Relaxed surfaces of BNa5O4 (I222)

Miller indices refer to the conventional cell with roughly a = 4.8 Å, b = 8.7 Å, c = 5.5 Å. A slab's termination, or an adsorbate's site, needn't be the most stable one. Unless it was free, the lattice is the bulk crystal's, which may come from another functional.

A (110) slab (3 B, 15 Na and 12 O atoms), relaxed in r2SCAN with the first 12 atoms held:
30
Lattice="5.6168 0 0 -2.8084 4.9934 0 0 0 27.1285" pbc="T T F"
Na 1.642 4.594 11.122
O -1.908 3.725 11.708
Na 0 2.541 12.03
B 2.808 2.541 12.03
O 3.709 1.358 12.352
Na 1.642 0.488 12.939
O 1.908 2.866 13.213
Na 1.166 4.82 14.099
Na 3.975 2.804 14.26
O -0.9 4.757 15.146
Na 1.642 2.142 15.42
O 3.709 1.272 16.007
Na 1.731 0.199 7.31
O -0.186 1.497 8.042
B 4.893 0.281 8.362
O 2.918 4.169 8.421
O 3.538 0.159 8.737
Na 1.133 2.944 8.832
Na 3.724 2.371 9.504
Na 1.604 0.176 10.064
O 1.884 2.235 10.874
B 2.824 0.089 16.326
Na 0.01 0.105 16.369
O 0.934 3.918 16.65
Na -1.096 3.031 17.141
O 1.91 0.394 17.524
Na 1.261 2.375 18.412
Na 3.897 0.606 18.496
O -0.765 2.348 19.264
Na -1.382 4.362 19.635

A (130) slab (5 B, 25 Na and 20 O atoms), relaxed in r2SCAN with the first 18 atoms held:
50
Lattice="5.6168 0 0 -2.8084 8.5974 0 0 0 27.426" pbc="T T F"
O 0.9 5.459 11.529
Na -1.166 6.505 11.456
Na 1.166 0.888 11.651
O -0.9 3.963 12.403
O 4.716 0.31 12.526
Na 1.166 3.385 13.279
O -1.908 7.411 13.4
Na 1.642 6.365 13.474
B 0 0 13.713
Na 2.808 0 13.713
O 0.9 1.186 14.026
Na 4.451 2.232 13.952
Na -1.642 5.212 14.147
O 1.908 8.288 14.9
O 1.908 4.634 15.023
Na -1.642 7.71 15.775
O 3.709 3.139 15.897
Na 1.642 2.092 15.97
O 2.215 4.973 8.105
Na 1.431 8.591 8.072
Na 3.63 3.387 8.201
Na -1.858 6.393 8.429
O 2.58 1.379 8.658
Na 1.026 3.033 8.884
B 1.863 0.296 9.115
Na 0.637 5.712 9.238
O 0.475 0.26 9.253
O -0.244 7.739 9.496
O -0.785 4.274 9.977
Na 1.625 7.572 10.833
Na 4.501 2.032 10.911
Na 2.781 4.296 10.925
O 0.981 3.015 11.119
B 0.055 4.175 11.266
B 2.864 4.422 16.16
O 3.789 5.582 16.307
Na -0.027 4.302 16.501
Na 1.693 6.566 16.515
Na 4.433 1.025 16.593
O 2.023 4.323 17.449
O 2.565 0.859 17.93
Na 3.446 2.885 18.188
O -2.334 8.337 18.173
B -0.946 8.301 18.311
Na -1.782 5.565 18.542
O -0.228 7.218 18.768
Na 0.951 2.205 18.997
Na 0.822 5.211 19.225
O -0.593 3.624 19.321
Na 4.239 0.007 19.354

A (101) slab (6 B, 30 Na and 24 O atoms), relaxed in r2SCAN with the first 22 atoms held:
60
Lattice="7.4859 0 0 0 8.6745 0 0 0 25.9595" pbc="T T F"
Na 4.473 1.333 11.123
Na 0.731 5.67 11.123
B 6.543 0 11.708
O 1.552 3.469 11.653
B 2.8 4.337 11.708
O 5.295 7.806 11.653
O 4.048 3.469 11.762
O 0.305 7.806 11.762
Na 1.127 1.333 12.293
Na 4.87 5.67 12.293
O 6.44 0.868 12.953
O 2.697 5.206 12.953
Na 5.752 3.004 13.294
Na 2.009 7.342 13.294
Na 4.436 0 13.564
Na 0.693 4.337 13.564
Na 3.119 3.004 13.835
Na 6.862 7.342 13.835
O 2.432 0.868 14.176
O 6.175 5.206 14.176
Na 0.259 1.333 14.836
Na 4.002 5.67 14.836
Na 4.584 6.263 7.203
O 5.492 4.133 7.744
Na 5.73 1.829 7.827
O 4.808 8.434 7.815
O 0.293 3.485 8.291
O 2.681 7.425 8.282
B 6.707 4.35 8.364
B 3.563 8.503 8.391
Na 1.558 5.545 8.483
O 3.197 0.863 9.273
O 6.793 5.424 9.291
Na 1.05 0.089 9.42
Na 2.293 2.926 9.46
Na 6.051 7.561 9.526
Na 4.706 4.465 9.79
O 6.667 0.875 10.496
Na 7.217 2.978 10.458
O 2.82 5.174 10.472
Na 3.272 7.32 10.554
O 4.811 3.481 15.336
B 2.42 0.015 15.444
O 7.323 3.436 15.414
B 6.061 4.331 15.4
O 3.667 7.831 15.439
O 1.155 7.843 15.485
Na 4.599 1.36 15.906
Na 0.597 5.615 16.167
Na 1.886 3.047 16.458
O 5.993 5.184 16.632
O 2.441 0.862 16.736
Na 5.548 7.392 16.769
Na 2.59 7.001 17.22
Na 4.208 4.32 17.443
Na 0.447 0.195 17.473
Na 6.682 3.059 17.517
O 2.197 4.92 17.512
O 5.899 0.882 17.683
Na 3.894 1.004 18.468

A (211) slab (5 B, 25 Na and 20 O atoms), relaxed in r2SCAN with the first 16 atoms held:
50
Lattice="5.729 0 0 -1.9152 9.6047 0 0 0 24.8757" pbc="T T F"
Na 1.23 1.265 10.606
O 3.705 6.105 10.651
O 1.086 9.377 10.696
Na 3.053 8.264 10.893
O 0.174 5.748 11.792
B 4.43 6.075 11.988
Na 4.392 1.053 12.189
Na 2.672 3.1 12.461
O -1.457 7.449 12.623
Na -0.118 9.28 12.698
O 0.729 1.727 12.842
Na 2.069 6.491 12.797
O 3.84 4.999 12.887
Na 0.078 3.886 13.084
O 2.927 1.37 13.983
B 1.454 1.697 14.179
O 2.108 5.322 7.831
B 0.786 5.497 8.088
Na 1.855 8.344 8.117
Na 2.066 3.035 8.211
O 0.227 6.784 8.168
Na 4.765 2.288 8.257
Na -0.802 9.074 8.261
O 2.814 0.826 8.406
Na 4.044 5.787 8.445
O 0.051 4.339 8.468
O 5.055 0.346 9.382
B 3.558 0.778 9.711
O 3.524 2.185 10.28
Na 1.778 5.139 10.342
Na -0.04 7.433 10.439
Na 4.707 4.091 10.562
Na -0.509 6.326 14.499
O 1.277 3.082 14.766
O 1.635 7.004 14.905
Na 3.49 8.372 14.855
Na 2.657 4.886 15.04
O 0.872 0.65 15.066
Na 4.821 2.038 15.071
Na 0.845 9.069 15.312
O 3.744 6.577 16.28
B 2.239 6.911 16.397
Na 2.27 2.023 16.468
Na 0.218 4.098 16.65
O 2.017 8.251 17.004
O 1.541 5.784 17.053
O 4.224 2.753 17.154
Na -0.075 7.236 17.418
Na 4.802 0.585 17.594
Na 3.358 4.8 17.801
